SrFe2SiP (I4mm)

SrFe2SiP was derived from CaFe2SiP (I4mm; itself a constructed crystal) by replacing Ca by Sr.

How was it computed?
Our DFT code relaxed the cell in r2SCAN, with our DFT code's soft PAW datasets, plane waves to 500 eV, Gaussian smearing of 0.1 eV. A copy was also relaxed with the hybrid HSE06 (our DFT code) and PBEsol (our DFT code).

Computing times, on virtual CPUs of a shared AMD EPYC server
Method | k-points | One run
r2SCAN (our DFT code) | 11×11×11 | 84 s on 1 CPU
PBEsol (our DFT code) | 11×11×11 | 78 s on 1 CPU
r2SCAN+rVV10 (our DFT code) | 11×11×11 | 63 s on 1 CPU
HSE06 (our DFT code) | 9×9×9 | 3.2 min on 6 CPUs
RPA@r2SCAN (VASP) | n/a | not given
PBEsol+DMFT (w2dynamics) | 12×12×12 | not given
One run is the wall time to compute the 5-atom cell from scratch, at fixed geometry with those k-points, plus any analysis of its bands, orbitals and charges, which differs between methods. The RPA's time for a cell covers about twenty starts of its program, on the primitive cell and several k-meshes, which count as one run. DMFT's k-points and times are for primitive cells, which can have fewer atoms, and one run covers its bands and all the iterations of its loop.

The properties listed below are for a state with no moment on Fe. The formation energy's elemental references include orthorhombic P. HSE06 tends to make a metal's bands too wide and its moments too large, so a GGA is often nearer to measurement. The density of states is a broadened average over interpolated bands, and can be 20% or more from the value at the Fermi level itself.

Where are the atoms?
The crystal is tetragonal, I4mm (No. 107), with a = 3.911 Å, c = 10.757 Å. Its sites are Si 2a (0, 0, 0.6562); P 2a (0, 0, 0.3452); Sr 2a (0, 0, 0.9987); Fe 4b (0, 1/2, 0.2553).

What does the calculation predict?
Property | Method and value
Formation energy (eV/atom) | r2SCAN gives −0.455, HSE06 gives −0.107, PBEsol gives −0.689
Volume per atom (Å³) | r2SCAN gives 16.45, HSE06 gives 16.31, PBEsol gives 15.78
Bulk modulus (GPa) | PBEsol gives 87
Density of states at E_F (states/eV per atom) | r2SCAN gives 0.68, HSE06 gives 0.27, PBEsol gives 0.70
Shear modulus (GPa) | PBEsol gives 72
Debye temperature from elasticity (K) | PBEsol gives 477

It has no band gap in r2SCAN, and the states at the Fermi level are mainly Fe d. It has none in HSE06 either. Dynamical mean-field theory (PBEsol+DMFT in w2dynamics; U = 6.6 eV and J = 0.82 eV on Fe d; a static U of 2 eV on P p) describes the paramagnet at 600 K. Such results depend on U and J, and some true Mott insulators stay metals. The paramagnet is a Fermi liquid. It has a mass enhancement of 1.4 and no large unscreened d moment.

What is known of its stability?
At 0 K, r2SCAN finds no imaginary vibration at the zone centre. The RPA's numerical error is about 5 meV per atom in a crystal with a clear gap and 15 in one without, or at times three times that, so it doesn't resolve smaller differences. Its formation energies count from magnetic elements whose own energies can be 0.1 to 0.2 eV per atom off. In RPA@r2SCAN (VASP), at the r2SCAN geometry, this crystal's formation energy from the elements is −0.516 eV/atom.